Relaxed structures from a DFT study of C on S's site next to a vacancy of W in WS2 (P63/mmc); 2H polytype, at the measured lattice

They can include metastable forms, forms that only their symmetry keeps from distorting, and reference structures, such as a clean host or a free molecule. Many lattices were held, and may come from another functional. Learned potentials proposed many of the starting structures, and made any amorphous part.

A supercell with the defect (1 C, 79 S and 39 W atoms, charge -2), relaxed in r2SCAN:
119
Lattice="6.306 -10.9223 0 3.153 0 12.323 -11.0355 -8.1917 0" pbc="T T T"
S -3.154 -18.201 1.517
S -4.731 -15.474 1.519
S -1.581 -15.469 1.513
S -6.304 -12.742 1.514
S -3.156 -12.741 1.517
S -0.007 -12.738 1.508
S 3.153 -12.743 1.514
S -7.881 -10.012 1.514
S -4.73 -10.013 1.513
S -1.58 -10.019 1.513
S 1.574 -10.012 1.516
S 4.726 -10.013 1.522
S -6.306 -7.28 1.513
S -3.155 -7.283 1.51
S -0.001 -7.286 1.512
S 3.154 -7.283 1.518
S -1.578 -4.552 1.511
S 1.576 -4.554 1.514
S -4.73 -4.549 1.508
S -0.002 -1.821 1.516
W -4.73 -17.293 3.086
W -1.574 -17.289 3.082
W -6.307 -14.562 3.085
W -3.153 -14.561 3.085
W -0.001 -14.56 3.074
W -7.882 -11.834 3.081
W -4.729 -11.832 3.084
W -1.58 -11.835 3.088
W 1.572 -11.835 3.079
W 4.728 -11.834 3.086
W -9.458 -9.102 3.081
W -6.304 -9.1 3.082
W -3.154 -9.102 3.081
W -0.004 -9.106 3.082
W 3.151 -9.104 3.087
W -4.73 -6.368 3.078
W -1.578 -6.373 3.077
W 1.575 -6.374 3.082
W -3.155 -3.641 3.079
W -0.001 -3.643 3.081
S -3.15 -18.203 4.649
S -0.003 -12.748 4.649
S 3.149 -12.745 4.649
S -7.881 -10.012 4.647
S -6.305 -7.278 4.648
S -3.155 -7.279 4.646
S -0.004 -7.283 4.646
S -1.579 -4.553 4.645
S 1.576 -4.553 4.647
S -4.734 -4.547 4.645
S 0.003 -1.823 4.647
S -4.727 -15.471 4.653
S -1.571 -15.47 4.651
S -6.307 -12.742 4.651
S -3.153 -12.743 4.659
S -4.729 -10.01 4.651
S -1.58 -10.014 4.653
S 1.572 -10.019 4.652
S 4.729 -10.013 4.652
S 3.152 -7.282 4.651
S 4.821 -11.804 7.602
S -0.021 -9.108 7.63
S 3.163 -9.138 7.646
S -1.586 -6.354 7.648
S 1.602 -6.381 7.65
S 0.014 -3.641 7.647
S -1.518 -17.244 7.727
S 3.109 -14.567 7.662
S -4.73 -11.823 7.691
S -6.297 -9.066 7.687
S -3.184 -9.06 7.665
S 6.356 -9.063 7.672
S 4.78 -6.374 7.669
S -4.82 -6.255 7.697
S 3.17 -3.637 7.667
S 1.62 -0.903 7.662
S -2.948 -14.543 7.791
S 1.485 -12.011 7.754
S -1.568 -11.85 7.757
C 1.232 -13.156 9.113
W 3.301 -12.664 9.197
W -4.74 -9.991 9.246
W -1.586 -9.976 9.229
W 1.531 -10.033 9.179
W 4.772 -10.022 9.213
W 7.897 -10.023 9.244
W 0.005 -7.29 9.202
W 3.179 -7.306 9.212
W -3.18 -7.229 9.22
W 1.587 -4.557 9.216
W 4.729 -4.558 9.238
W -1.565 -4.539 9.214
W 0.035 -1.818 9.217
W 3.172 -1.818 9.24
W 1.422 -15.388 9.292
W -3.132 -12.655 9.286
W -6.302 -7.27 9.294
W 6.354 -7.257 9.255
W -1.487 -15.575 9.449
S 1.357 -12.045 10.512
S -3.132 -14.514 10.849
S 3.172 -14.538 10.789
S -4.764 -11.806 10.819
S -1.627 -11.752 10.828
S 4.794 -11.805 10.823
S 3.134 -9.159 10.754
S -6.298 -9.111 10.832
S 0.004 -9.108 10.771
S 6.316 -9.085 10.794
S -3.163 -9.043 10.789
S -1.568 -6.356 10.766
S 1.592 -6.392 10.769
S 4.736 -6.388 10.797
S -4.699 -6.311 10.823
S 3.149 -3.652 10.797
S 0.011 -3.647 10.78
S 1.59 -0.93 10.802
S -1.612 -17.393 10.889
S -0.085 -14.672 10.973
